Relaxed structures from a DFT study of an O vacancy near the interface of SiO2 on the polar faces of GaN

They can include metastable forms and reference structures, such as a clean host or a free molecule. Learned potentials proposed many of the starting structures, and made any amorphous part.

A periodic cell (Ga79H6N75O72Si33, charge +2), relaxed in r2SCAN:
265
Lattice="11.4786 0 0 -0.4415 11.4701 0 0.483 -0.349 25.1699" pbc="T T T"
N 8.421 7.21 0.481
N 2.24 8.868 0.471
N 4.554 11.119 0.59
N 9.34 4.194 0.697
N 6.202 4.895 0.749
N 3.179 5.748 0.72
N 0.079 6.492 0.724
N 5.365 8.028 0.688
N 10.662 9.578 0.828
N 7.684 10.358 0.811
N 1.836 0.465 0.86
N 10.271 1.199 0.899
N 7.154 1.938 0.887
N 0.968 3.483 0.85
N 4.064 2.738 0.961
Ga 10.209 7.748 1.245
Ga 4.03 9.365 1.225
Ga 3.676 0.897 1.332
Ga 7.972 5.447 1.257
Ga 1.837 7.069 1.284
Ga 7.161 8.557 1.309
Ga 6.721 0.123 1.365
Ga 8.933 2.445 1.429
Ga 2.72 4.011 1.441
Ga 11.079 4.751 1.365
Ga 4.953 6.218 1.375
Ga 0.969 10.108 1.358
Ga 0.518 1.722 1.503
Ga 5.836 3.197 1.525
Ga 9.406 10.902 1.488
N 10.214 7.8 3.239
N 4.049 9.343 3.22
N 6.713 0.144 3.331
N 3.642 0.916 3.321
N 11.111 4.749 3.322
N 8.021 5.523 3.252
N 4.944 6.28 3.318
N 1.858 7.067 3.26
N 7.152 8.56 3.265
N 0.979 10.093 3.306
N 0.545 1.706 3.423
N 8.913 2.463 3.383
N 5.83 3.215 3.438
N 2.729 4.002 3.374
N 9.377 10.869 3.412
Ga 0.078 6.548 3.904
Ga 8.471 7.29 3.925
Ga 5.376 8.077 3.909
Ga 2.311 8.834 3.933
Ga 10.695 9.562 3.948
Ga 4.505 11.108 3.948
Ga 1.879 0.409 3.96
Ga 10.249 1.196 4.013
Ga 7.153 1.924 4
Ga 4.046 2.702 3.995
Ga 0.963 3.503 3.999
Ga 9.34 4.267 3.951
Ga 6.278 5.022 3.972
Ga 3.175 5.793 3.954
Ga 7.594 10.341 3.954
N 1.872 0.419 5.916
N 7.142 1.95 5.946
N 0.969 3.501 5.937
N 9.35 4.283 5.906
N 6.274 5.037 5.93
N 3.187 5.793 5.908
N 0.088 6.557 5.885
N 8.479 7.322 5.897
N 5.393 8.088 5.886
N 2.318 8.847 5.898
N 10.709 9.589 5.909
N 7.598 10.36 5.913
N 4.51 11.124 5.92
N 10.254 1.199 5.962
N 4.05 2.725 5.953
Ga 6.72 0.16 6.549
Ga 0.566 1.706 6.546
Ga 8.912 2.494 6.514
Ga 5.825 3.25 6.545
Ga 11.122 4.77 6.537
Ga 4.945 6.313 6.547
Ga 1.86 7.064 6.516
Ga 10.243 7.822 6.544
Ga 7.154 8.588 6.547
Ga 0.991 10.115 6.542
Ga 9.373 10.86 6.523
Ga 3.626 0.93 6.556
Ga 2.727 4.018 6.56
Ga 8.035 5.551 6.555
Ga 4.077 9.346 6.559
N 8.903 2.515 8.449
N 6.734 0.176 8.516
N 3.628 0.947 8.523
N 0.585 1.705 8.504
N 5.825 3.276 8.521
N 2.714 4.027 8.516
N 11.127 4.759 8.496
N 8.036 5.574 8.521
N 4.949 6.328 8.519
N 1.871 7.068 8.463
N 10.245 7.845 8.534
N 7.163 8.614 8.525
N 4.088 9.356 8.543
N 1.004 10.132 8.516
N 9.391 10.869 8.483
Ga 10.247 1.232 8.982
Ga 7.163 1.977 9.078
Ga 4.035 2.754 9.098
Ga 9.354 4.279 9.126
Ga 6.274 5.074 9.141
Ga 0.122 6.542 9.073
Ga 2.297 8.828 9.126
Ga 10.735 9.636 9.132
Ga 4.521 11.166 9.127
Ga 1.881 0.429 9.195
Ga 0.963 3.489 9.178
Ga 3.178 5.803 9.163
Ga 8.463 7.346 9.167
Ga 5.427 8.083 9.179
Ga 7.638 10.392 9.163
N 10.214 1.267 10.863
N 0.121 6.554 11.004
N 7.131 2 11.056
N 4.043 2.773 11.051
N 9.327 4.284 11.066
N 3.174 5.797 11.089
N 2.326 8.82 11.08
N 7.7 10.445 11.131
N 4.518 11.173 11.118
N 1.894 0.429 11.224
N 0.925 3.454 11.184
N 6.269 5.089 11.155
N 8.468 7.382 11.19
N 5.46 8.108 11.209
N 10.796 9.627 11.197
Ga 5.813 3.284 11.421
Ga 10.288 7.819 11.431
Ga 4.081 9.368 11.455
Ga 8.918 2.491 11.629
Ga 9.507 11.001 11.626
Ga 6.749 0.225 11.716
Ga 0.436 1.617 11.652
Ga 11.092 4.8 11.696
Ga 3.67 1.017 11.768
Ga 2.715 4.032 11.815
Ga 8.047 5.552 11.794
Ga 4.894 6.314 11.833
Ga 1.855 7.037 11.821
Ga 7.209 8.714 11.916
Ga 1.113 10.094 11.92
O 10.973 0.372 13.135
H 2.759 3.962 13.34
H 1.682 7.032 13.338
O 8.988 2.127 13.409
O 10.899 5.292 13.433
O 6.682 0.166 13.514
O 4.04 1.385 13.532
O 8.215 5.549 13.603
O 4.822 6.221 13.637
O 7.242 9.155 13.709
O 1.7 9.861 13.658
Si 9.874 1.036 14.184
Si 9.622 5.504 14.363
Si 7.073 10.601 14.419
Si 4.376 2.221 14.798
O 5.725 3.195 14.787
O 3.46 8.12 14.831
O 8.557 11.247 14.755
Si 4.016 6.589 14.962
Si 2.546 9.455 14.952
O 9.821 7.008 15.104
O 2.753 5.572 15.205
O 10.685 1.801 15.344
O 3.585 10.683 15.265
O 3.13 2.925 15.501
O 9.618 4.359 15.517
O 0.691 3.886 15.743
O 6.226 10.581 15.835
Si 2.249 4.228 15.941
Si 10.713 3.27 16.023
O 5.2 1.39 16.172
Si 6.222 2.908 16.326
O 4.994 6.462 16.275
O 1.603 9.246 16.267
Si 4.769 11.099 16.256
Si 9.497 7.658 16.501
O 7.695 2.56 16.837
O 8.284 8.738 16.753
O 10.583 9.069 16.889
O 5.655 4.075 17.265
O 2.424 4.423 17.501
O 10.25 2.982 17.56
Si 5.455 5.687 17.612
Si 0.714 9.149 17.573
O 9.435 6.581 17.678
Si 9.141 9.773 17.668
O 4.357 10.618 17.718
O 8.984 -0.235 17.867
Si 8.727 2.984 18.095
O 6.828 6.336 18.2
O 0.831 7.762 18.373
O 0.849 10.464 18.503
Si 8.323 6.01 18.75
O 8.408 4.404 18.762
O 4.316 5.74 18.756
Si 2.992 4.808 18.936
O 9.61 9.299 19.117
O 6.708 -0.123 19.222
O 8.471 1.889 19.247
Si 8.23 0.307 19.271
Si 4.697 11.019 19.262
O 4.374 0.941 19.503
O 3.386 3.434 19.636
O 1.815 5.607 19.689
Si 1.18 7.073 19.835
O 1.848 1.308 19.911
Si 1.377 -0.236 19.975
Si 3.331 1.951 20.223
O 8.693 6.653 20.186
O 4.301 9.751 20.184
O 2.316 8.003 20.47
Si 9.682 10.096 20.556
O 8.404 11.071 20.582
O 10.948 11.078 20.616
O 11.293 6.914 20.692
O 1.976 10.526 20.962
Si 3.027 9.306 21.096
Si 9.803 7.232 21.245
O 9.703 8.832 21.516
O 3.818 2.146 21.739
O 5.335 0.038 22.299
O 9.508 6.616 22.717
O 3.273 8.985 22.652
Si 4.776 1.445 22.832
O 5.764 8.946 23.384
O 4.88 4.466 23.494
O 11.012 4.61 23.537
O 1.091 7.634 23.504
O 5.982 2.224 23.584
O 9.759 2.234 23.596
O 8.309 4.382 23.634
O 2.297 5.031 23.552
O 1.099 1.206 23.726
O 6.927 6.556 23.658
O 7.751 -0.259 23.775
O 4.242 6.907 23.804
O 8.367 8.627 23.766
Ga 5.565 10.681 23.768
O 9.874 10.674 23.765
Ga 0.741 5.881 23.945
Si 8.483 7.034 23.905
Si 2.213 8.708 23.869
O 1.51 10.188 23.879
O 3.682 0.935 23.977
Si 9.751 3.768 24.043
Ga 6.554 3.996 23.976
Ga 10.829 0.904 24.098
Si 3.742 5.38 24.093
Si 5.697 7.557 24.089
Si 8.419 10.163 24.21
Si 2.251 0.258 24.273
H 7.609 1.563 25.03
H 1.463 3.078 24.996
H 11.105 9.358 24.982
H 4.636 2.427 25.117

A periodic cell (Ga79H6N75O72Si33, charge +2), relaxed in r2SCAN:
265
Lattice="11.4786 0 0 -0.4415 11.4701 0 0.483 -0.349 25.1699" pbc="T T T"
N 8.423 7.182 0.478
N 2.239 8.839 0.474
N 4.547 11.089 0.586
N 9.337 4.165 0.697
N 3.179 5.72 0.711
N 0.079 6.462 0.719
N 5.365 7.996 0.679
N 0.961 3.452 0.848
N 6.204 4.865 0.754
N 10.657 9.547 0.827
N 7.678 10.323 0.802
N 1.833 0.441 0.854
N 10.265 1.169 0.901
N 7.15 1.905 0.892
N 4.057 2.707 0.966
Ga 10.208 7.718 1.244
Ga 4.027 9.332 1.222
Ga 3.668 0.864 1.337
Ga 7.972 5.419 1.261
Ga 1.834 7.04 1.282
Ga 7.158 8.526 1.307
Ga 6.716 0.088 1.362
Ga 8.928 2.413 1.433
Ga 2.712 3.982 1.435
Ga 11.075 4.721 1.365
Ga 4.95 6.188 1.374
Ga 0.963 10.083 1.354
Ga 0.513 1.69 1.505
Ga 5.831 3.164 1.526
Ga 9.398 10.87 1.485
N 10.2 7.762 3.235
N 4.034 9.305 3.216
N 6.699 0.103 3.329
N 3.624 0.876 3.324
N 11.096 4.711 3.32
N 8.009 5.484 3.252
N 4.929 6.243 3.316
N 1.843 7.031 3.257
N 7.139 8.522 3.261
N 0.963 10.058 3.303
N 0.53 1.665 3.426
N 8.9 2.422 3.386
N 5.815 3.175 3.439
N 2.712 3.964 3.368
N 9.361 10.83 3.409
Ga 3.157 5.754 3.949
Ga 0.062 6.51 3.903
Ga 8.457 7.252 3.922
Ga 5.362 8.041 3.905
Ga 2.293 8.799 3.932
Ga 10.68 9.524 3.948
Ga 4.49 11.069 3.947
Ga 1.861 0.368 3.969
Ga 10.235 1.153 4.019
Ga 7.138 1.882 3.996
Ga 4.027 2.663 3.992
Ga 0.946 3.463 3.998
Ga 9.326 4.226 3.952
Ga 6.263 4.983 3.969
Ga 7.581 10.301 3.958
N 1.841 0.37 5.928
N 7.119 1.9 5.94
N 4.018 2.678 5.949
N 0.943 3.453 5.935
N 9.326 4.232 5.907
N 6.248 4.99 5.927
N 3.156 5.746 5.901
N 0.061 6.512 5.88
N 8.454 7.276 5.889
N 5.369 8.049 5.88
N 2.289 8.808 5.897
N 10.684 9.54 5.906
N 7.579 10.313 5.918
N 4.486 11.08 5.918
N 10.232 1.145 5.97
Ga 6.697 0.111 6.55
Ga 8.888 2.441 6.513
Ga 5.796 3.195 6.531
Ga 11.099 4.725 6.532
Ga 8.012 5.506 6.55
Ga 4.914 6.272 6.528
Ga 1.831 7.022 6.509
Ga 10.214 7.776 6.546
Ga 7.132 8.539 6.549
Ga 9.355 10.804 6.542
Ga 3.597 0.881 6.556
Ga 0.538 1.663 6.56
Ga 2.696 3.971 6.559
Ga 4.049 9.303 6.554
Ga 0.953 10.065 6.56
N 8.874 2.449 8.449
N 6.704 0.123 8.518
N 3.587 0.89 8.523
N 0.546 1.664 8.523
N 5.783 3.207 8.501
N 2.667 3.974 8.52
N 11.096 4.711 8.489
N 8.002 5.519 8.516
N 4.903 6.286 8.492
N 1.834 7.025 8.45
N 10.203 7.783 8.522
N 7.137 8.557 8.524
N 4.051 9.311 8.537
N 0.947 10.072 8.54
N 9.373 10.795 8.507
Ga 10.213 1.162 9
Ga 7.13 1.924 9.076
Ga 3.991 2.699 9.089
Ga 9.325 4.217 9.098
Ga 6.22 5.014 9.081
Ga 3.135 5.757 9.14
Ga 0.08 6.503 9.065
Ga 2.26 8.78 9.126
Ga 4.489 11.116 9.125
Ga 1.836 0.373 9.201
Ga 0.914 3.448 9.199
Ga 8.441 7.291 9.191
Ga 5.394 8.038 9.159
Ga 10.691 9.532 9.206
Ga 7.608 10.335 9.165
N 10.172 1.185 10.882
N 3.982 2.717 11.043
N 9.294 4.216 11.039
N 0.106 6.505 10.97
N 7.095 1.954 11.06
N 6.171 5.021 11.056
N 3.126 5.748 11.066
N 2.285 8.775 11.083
N 7.663 10.387 11.132
N 4.484 11.124 11.12
N 1.842 0.373 11.215
N 8.405 7.293 11.204
N 5.418 8.068 11.183
N 0.843 3.432 11.258
N 10.733 9.478 11.301
Ga 5.758 3.225 11.404
Ga 4.038 9.321 11.455
Ga 8.884 2.429 11.642
Ga 9.483 10.911 11.642
Ga 6.717 0.172 11.714
Ga 0.389 1.56 11.687
Ga 10.999 4.829 11.676
Ga 7.934 5.451 11.681
Ga 10.229 7.61 11.713
Ga 3.617 0.954 11.75
Ga 2.672 3.993 11.812
Ga 4.854 6.27 11.756
Ga 1.82 6.991 11.792
Ga 7.169 8.655 11.901
Ga 1.058 10.037 11.938
O 11.037 0.363 13.145
O 10.288 6.033 13.209
H 2.748 3.955 13.34
H 1.622 6.965 13.315
O 9.048 2.098 13.422
O 7.866 4.99 13.443
O 6.706 0.154 13.519
O 4.012 1.345 13.508
O 4.815 6.228 13.564
O 7.232 9.124 13.698
O 1.746 9.914 13.651
Si 9.934 1.006 14.195
Si 9.149 5.463 14.255
Si 7.11 10.579 14.402
Si 4.402 2.197 14.741
O 5.764 3.154 14.671
O 8.604 11.208 14.718
O 3.454 8.15 14.764
Si 4.018 6.637 14.87
Si 2.586 9.519 14.951
O 9.773 4.316 15.194
O 2.804 5.593 15.198
O 3.692 10.698 15.234
O 8.585 6.647 15.254
O 10.731 1.787 15.372
O 3.196 2.935 15.477
O 0.775 3.904 15.784
O 6.298 10.567 15.84
Si 10.771 3.298 15.945
Si 2.341 4.241 15.944
O 5.271 1.409 16.127
O 5.078 6.563 16.149
Si 6.29 2.881 16.198
Si 4.85 11.113 16.248
O 1.731 9.374 16.309
Si 8.447 7.153 16.729
O 7.739 2.54 16.784
O 8.383 8.732 16.846
O 10.784 9.902 16.939
O 5.793 4.139 17.08
Si 5.564 5.718 17.406
O 10.218 3.188 17.48
O 2.652 4.442 17.486
Si 0.769 9.501 17.579
Si 9.335 9.802 17.637
O 9.514 6.461 17.748
O 4.449 10.716 17.73
O 7.136 6.416 17.768
O 8.479 11.143 17.89
Si 8.738 2.94 18.066
O 0.744 8.063 18.355
O 1.243 10.681 18.604
O 4.586 5.784 18.678
O 8.267 4.307 18.834
Si 3.153 4.967 18.906
Si 8.497 5.875 18.869
O 9.668 9.222 19.105
O 8.606 1.831 19.203
Si 8.259 0.254 19.28
Si 4.683 11.16 19.283
O 6.692 0.022 19.359
O 4.335 1.089 19.458
O 2.015 5.937 19.484
Si 1.171 7.294 19.733
O 3.432 3.648 19.759
O 1.852 1.521 20.032
Si 1.481 -0.063 20.058
O 4.236 9.888 20.181
Si 3.363 2.12 20.267
O 8.698 6.585 20.274
O 2.15 8.28 20.516
Si 9.768 10.066 20.502
O 11.01 11.089 20.534
O 11.315 6.864 20.586
O 8.461 11.008 20.575
Si 2.994 9.492 21.16
O 2.039 10.8 21.169
Si 9.89 7.231 21.268
O 9.819 8.828 21.513
O 3.924 2.235 21.762
O 5.349 0.043 22.309
O 9.578 6.612 22.733
O 3.293 9.025 22.677
Si 4.801 1.447 22.856
O 5.787 8.923 23.377
O 4.906 4.46 23.489
O 11.029 4.571 23.539
O 2.312 4.999 23.539
O 1.121 7.597 23.488
O 6.002 2.203 23.639
O 9.748 2.211 23.595
O 8.325 4.38 23.627
O 6.947 6.539 23.641
O 1.089 1.183 23.724
O 8.39 8.601 23.742
O 7.753 -0.284 23.773
O 4.248 6.89 23.79
Ga 5.567 10.655 23.768
O 9.878 10.651 23.77
Ga 0.758 5.849 23.945
Si 8.506 7.01 23.901
Si 2.22 8.69 23.873
O 1.486 10.156 23.902
O 3.668 0.923 23.956
Si 9.758 3.743 24.046
Ga 6.572 3.981 23.99
Ga 10.821 0.881 24.102
Si 3.754 5.359 24.084
Si 5.708 7.532 24.079
Si 8.422 10.136 24.201
Si 2.244 0.233 24.264
H 7.599 1.533 25.036
H 1.453 3.041 24.995
H 11.1 9.331 24.981
H 4.636 2.393 25.123

A periodic cell (Ga79H6N75O72Si33, net moment 2 μB), relaxed in r2SCAN:
265
Lattice="11.4786 0 0 -0.4415 11.4701 0 0.483 -0.349 25.1699" pbc="T T T"
N 8.45 7.196 0.479
N 2.287 8.841 0.454
N 4.577 11.103 0.607
N 9.365 4.177 0.7
N 3.205 5.725 0.723
N 0.105 6.475 0.718
N 5.395 8 0.691
N 1.873 0.459 0.847
N 6.233 4.875 0.754
N 10.692 9.559 0.825
N 7.706 10.338 0.83
N 10.295 1.183 0.907
N 7.18 1.916 0.902
N 0.989 3.462 0.851
N 4.089 2.715 0.974
Ga 10.235 7.729 1.246
Ga 4.058 9.338 1.228
Ga 8 5.432 1.26
Ga 1.863 7.054 1.276
Ga 7.187 8.534 1.315
Ga 1.008 10.088 1.324
Ga 6.745 0.1 1.383
Ga 3.7 0.874 1.355
Ga 8.958 2.426 1.438
Ga 2.741 3.988 1.443
Ga 11.104 4.734 1.364
Ga 4.979 6.193 1.379
Ga 0.545 1.696 1.503
Ga 5.861 3.176 1.528
Ga 9.434 10.881 1.492
N 10.223 7.765 3.238
N 4.065 9.305 3.224
N 6.726 0.105 3.343
N 3.652 0.877 3.334
N 11.119 4.713 3.32
N 8.033 5.486 3.253
N 4.958 6.244 3.318
N 1.87 7.035 3.256
N 7.165 8.523 3.271
N 0.994 10.06 3.285
N 0.556 1.665 3.423
N 8.925 2.426 3.39
N 5.841 3.178 3.441
N 2.738 3.966 3.374
N 9.39 10.834 3.415
Ga 0.089 6.512 3.906
Ga 8.48 7.25 3.935
Ga 5.388 8.037 3.923
Ga 2.32 8.804 3.935
Ga 10.713 9.527 3.947
Ga 1.884 0.364 3.971
Ga 10.26 1.157 4.027
Ga 7.164 1.885 4.009
Ga 4.055 2.666 4.004
Ga 0.969 3.462 4
Ga 9.346 4.229 3.963
Ga 6.289 4.985 3.98
Ga 3.187 5.758 3.954
Ga 7.608 10.3 3.97
Ga 4.518 11.066 3.963
N 1.86 0.362 5.925
N 7.139 1.893 5.945
N 0.96 3.444 5.93
N 9.336 4.227 5.914
N 6.27 4.983 5.928
N 3.192 5.745 5.9
N 0.089 6.505 5.879
N 8.471 7.261 5.899
N 5.392 8.033 5.896
N 2.315 8.81 5.897
N 10.713 9.538 5.902
N 7.601 10.304 5.927
N 4.511 11.07 5.927
N 10.251 1.144 5.974
N 4.041 2.673 5.953
Ga 8.902 2.434 6.54
Ga 11.112 4.713 6.534
Ga 1.867 7.02 6.508
Ga 10.234 7.773 6.543
Ga 9.379 10.798 6.549
Ga 6.72 0.107 6.572
Ga 3.617 0.872 6.562
Ga 0.559 1.654 6.57
Ga 5.822 3.194 6.552
Ga 2.714 3.973 6.557
Ga 8.019 5.493 6.588
Ga 4.948 6.254 6.57
Ga 7.154 8.528 6.571
Ga 4.076 9.291 6.576
Ga 0.979 10.061 6.58
N 1.879 7.021 8.437
N 6.722 0.111 8.53
N 3.604 0.873 8.514
N 0.565 1.644 8.526
N 8.876 2.431 8.469
N 5.802 3.197 8.498
N 2.674 3.982 8.497
N 11.098 4.691 8.477
N 7.992 5.491 8.549
N 4.947 6.249 8.535
N 10.219 7.775 8.501
N 7.157 8.535 8.537
N 9.393 10.783 8.501
N 4.082 9.287 8.552
N 0.973 10.065 8.559
Ga 10.225 1.148 9.013
Ga 0.111 6.494 9.013
Ga 7.119 1.919 9.134
Ga 4.007 2.701 9.067
Ga 9.327 4.202 9.127
Ga 4.504 11.101 9.14
Ga 1.865 0.37 9.235
Ga 0.931 3.435 9.192
Ga 6.226 4.953 9.22
Ga 3.166 5.746 9.167
Ga 8.466 7.262 9.207
Ga 5.421 8.005 9.206
Ga 2.289 8.768 9.152
Ga 10.706 9.518 9.22
Ga 7.631 10.317 9.176
N 10.179 1.161 10.887
N 0.162 6.491 10.881
N 3.934 2.727 10.952
N 7.071 1.923 11.093
N 9.295 4.193 11.064
N 3.169 5.741 11.088
N 2.32 8.765 11.106
N 7.693 10.346 11.125
N 4.489 11.11 11.123
N 0.847 3.407 11.217
N 6.173 4.91 11.219
N 8.452 7.248 11.188
N 5.448 8.026 11.229
N 1.876 0.376 11.275
N 10.746 9.463 11.28
Ga 4.078 9.3 11.492
Ga 8.872 2.402 11.644
Ga 11.042 4.812 11.622
Ga 6.744 0.126 11.722
Ga 0.385 1.55 11.716
Ga 5.661 3.081 11.71
Ga 10.291 7.565 11.692
Ga 9.494 10.892 11.68
Ga 3.682 1.005 11.759
Ga 2.668 3.975 11.792
Ga 7.953 5.424 11.776
Ga 1.836 6.964 11.789
Ga 4.879 6.224 11.892
Ga 7.23 8.604 11.911
Ga 1.058 10.015 11.94
O 10.518 5.993 13.065
O 10.988 0.391 13.171
O 4.7 1.869 13.208
H 2.691 3.94 13.317
H 1.583 6.875 13.292
O 8.982 2.099 13.424
O 6.675 -0.099 13.486
O 8.037 5.318 13.586
O 4.837 6.232 13.708
O 7.408 8.988 13.698
O 1.5 9.824 13.692
Si 9.855 1.017 14.228
Si 9.455 5.634 14.268
Si 7.124 10.418 14.428
O 3.219 8.025 14.686
O 8.55 11.201 14.706
Si 4.822 2.28 14.795
O 6.025 3.378 14.763
Si 2.463 9.438 14.913
Si 3.986 6.636 15.008
O 3.651 10.539 14.996
O 9.983 4.37 15.105
O 9.446 7.005 15.118
O 3.415 2.88 15.324
O 2.869 5.49 15.344
O 10.607 1.771 15.437
O 0.902 3.656 15.623
O 5.302 1.152 15.83
O 6.208 10.303 15.775
Si 10.84 3.293 15.948
Si 2.447 4.038 15.914
Si 6.853 4.046 16.002
Si 4.783 11.023 16.054
Si 8.43 7.483 16.291
O 1.718 9.412 16.337
O 4.912 6.851 16.352
O 8.567 9.083 16.477
O 7.834 2.987 16.772
O 10.843 10.249 16.992
O 5.728 4.497 17.113
O 10.326 3.341 17.497
O 2.533 4.076 17.508
Si 9.325 10.049 17.508
O 9.021 6.776 17.65
Si 0.755 9.647 17.587
O 4.331 10.722 17.574
Si 5.345 5.981 17.663
O 8.881 -0.094 17.773
Si 8.795 3.235 18.075
O 0.594 8.216 18.356
O 6.593 6.552 18.541
O 1.328 10.766 18.625
O 4.104 5.86 18.68
O 8.378 4.574 18.877
Si 2.824 4.886 18.858
Si 8.15 6.172 18.869
O 9.489 9.37 18.974
Si 5.029 -0.223 19.088
Si 8.164 0.473 19.135
O 8.541 2.043 19.134
O 6.592 0.177 19.178
O 4.198 1.155 19.338
O 1.576 5.84 19.254
Si 1.064 7.328 19.639
O 3.153 3.709 19.9
Si 1.425 -0.08 20.092
O 4.165 10.016 20.084
O 1.808 1.486 20.228
Si 3.303 2.149 20.27
O 8.634 6.781 20.284
O 2.288 8.129 20.324
O 8.789 -0.268 20.444
Si 9.601 10.189 20.374
O 10.912 11.131 20.436
O 11.276 7.102 20.643
Si 2.974 9.422 21.023
Si 9.798 7.395 21.231
O 1.883 10.611 21.18
O 9.622 8.996 21.448
O 4.043 2.245 21.697
O 5.37 0.035 22.342
O 3.297 8.94 22.548
O 9.601 6.728 22.722
Si 4.857 1.469 22.832
O 5.76 8.941 23.416
O 4.916 4.447 23.516
O 11.04 4.607 23.54
O 1.136 7.629 23.503
O 6.062 2.215 23.629
O 9.781 2.228 23.608
O 8.355 4.411 23.634
O 2.323 5.014 23.561
O 6.963 6.549 23.647
O 1.114 1.179 23.727
O 7.783 -0.259 23.804
O 4.271 6.888 23.805
O 8.35 8.626 23.787
Si 2.288 8.69 23.811
Ga 5.597 10.678 23.79
O 9.909 10.651 23.816
O 3.693 1.01 23.94
Ga 0.768 5.885 23.928
Si 8.524 7.035 23.894
O 1.611 10.177 23.896
Si 9.784 3.764 24.045
Ga 6.601 3.994 23.981
Ga 10.848 0.89 24.104
Si 3.77 5.36 24.095
Si 5.728 7.539 24.091
Si 8.444 10.155 24.227
Si 2.301 0.262 24.253
H 7.625 1.538 25.045
H 1.485 3.057 24.998
H 11.124 9.335 24.979
H 4.654 2.394 25.13
